Relaxed crystal structures

Ti3AlN (Cmcm), relaxed in r2SCAN:
{"group": "Cmcm", "cell": {"a": 3.057, "b": 10.737, "c": 8.417}, "sites": [["Ti", "4c", 0, 0.036, 0.25], ["Ti", "8f", 0, 0.3749, 0.0353], ["Al", "4c", 0, 0.7482, 0.25], ["N", "4a", 0, 0, 0]]}

NbMo3N (P4/nmm), relaxed in r2SCAN:
{"group": "P4/nmm", "origin": 2, "cell": {"a": 3.116, "c": 14.112}, "sites": [["Mo", "2c", 0.25, 0.25, 0.0547], ["Mo", "2c", 0.25, 0.25, 0.8296], ["Mo", "2c", 0.25, 0.25, 0.2781], ["Nb", "2c", 0.25, 0.25, 0.5898], ["N", "2c", 0.25, 0.25, 0.43]]}

Sc3SnN (Pm-3m), relaxed in PBEsol:
{"group": "Pm-3m", "cell": {"a": 4.404}, "sites": [["Sc", "3c", 0, 0.5, 0.5], ["Sn", "1a", 0, 0, 0], ["N", "1b", 0.5, 0.5, 0.5]]}

TaW3N (P4/nmm), relaxed in r2SCAN:
{"group": "P4/nmm", "origin": 2, "cell": {"a": 3.122, "c": 14.175}, "sites": [["W", "2c", 0.25, 0.25, 0.0552], ["W", "2c", 0.25, 0.25, 0.8293], ["W", "2c", 0.25, 0.25, 0.2795], ["Ta", "2c", 0.25, 0.25, 0.5913], ["N", "2c", 0.25, 0.25, 0.433]]}

VCr3N (P4/nmm), relaxed in r2SCAN:
{"group": "P4/nmm", "origin": 2, "cell": {"a": 2.911, "c": 13.119}, "sites": [["Cr", "2c", 0.25, 0.25, 0.0561], ["Cr", "2c", 0.25, 0.25, 0.8297], ["Cr", "2c", 0.25, 0.25, 0.2767], ["V", "2c", 0.25, 0.25, 0.5886], ["N", "2c", 0.25, 0.25, 0.4264]]}

TiMo3N (P4/nmm), relaxed in r2SCAN:
{"group": "P4/nmm", "origin": 2, "cell": {"a": 3.094, "c": 13.937}, "sites": [["Mo", "2c", 0.25, 0.25, 0.0555], ["Mo", "2c", 0.25, 0.25, 0.826], ["Mo", "2c", 0.25, 0.25, 0.2804], ["Ti", "2c", 0.25, 0.25, 0.5762], ["N", "2c", 0.25, 0.25, 0.4302]]}

Ti3CN (R3m), relaxed in PBEsol:
{"group": "R3m", "cell": {"a": 3.021, "c": 21.509}, "sites": [["Ti", "3a", 0, 0, 0], ["Ti", "3a", 0, 0, 0.7767], ["Ti", "3a", 0, 0, 0.2252], ["C", "3a", 0, 0, 0.3918], ["N", "3a", 0, 0, 0.6084]]}

Ti3CN (C2/m), relaxed in r2SCAN:
{"group": "C2/m", "cell": {"a": 5.245, "b": 9.012, "c": 5.256, "beta": 109.93}, "sites": [["Ti", "4i", 0.765, 0, 0.2558], ["Ti", "8j", 0.2446, 0.1616, 0.2662], ["C", "2a", 0, 0, 0], ["C", "2d", 0, 0.5, 0.5], ["N", "4h", 0, 0.1664, 0.5]]}

V3PN (Cmcm), relaxed in PBEsol:
{"group": "Cmcm", "cell": {"a": 3.076, "b": 9.583, "c": 7.318}, "sites": [["V", "4c", 0, 0.0651, 0.25], ["V", "8f", 0, 0.3664, 0.0506], ["P", "4c", 0, 0.7483, 0.25], ["N", "4a", 0, 0, 0]]}

Mg3GaN (Pm-3m), relaxed in PBEsol:
{"group": "Pm-3m", "cell": {"a": 4.26}, "sites": [["Mg", "3c", 0, 0.5, 0.5], ["Ga", "1a", 0, 0, 0], ["N", "1b", 0.5, 0.5, 0.5]]}

Sc3CN (P3m1), relaxed in r2SCAN:
{"group": "P3m1", "cell": {"a": 3.283, "c": 8.087}, "sites": [["Sc", "1a", 0, 0, 0], ["Sc", "1c", "2/3", "1/3", 0.3084], ["Sc", "1b", "1/3", "2/3", 0.6863], ["C", "1b", "1/3", "2/3", 0.1614], ["N", "1c", "2/3", "1/3", 0.8156]]}

Mg3SiN (Pm-3m), relaxed in PBEsol:
{"group": "Pm-3m", "cell": {"a": 4.219}, "sites": [["Mg", "3c", 0, 0.5, 0.5], ["Si", "1a", 0, 0, 0], ["N", "1b", 0.5, 0.5, 0.5]]}

VMo3N (P4/nmm), relaxed in r2SCAN:
{"group": "P4/nmm", "origin": 2, "cell": {"a": 3.094, "c": 13.76}, "sites": [["Mo", "2c", 0.25, 0.25, 0.0565], ["Mo", "2c", 0.25, 0.25, 0.8248], ["Mo", "2c", 0.25, 0.25, 0.285], ["V", "2c", 0.25, 0.25, 0.572], ["N", "2c", 0.25, 0.25, 0.4308]]}
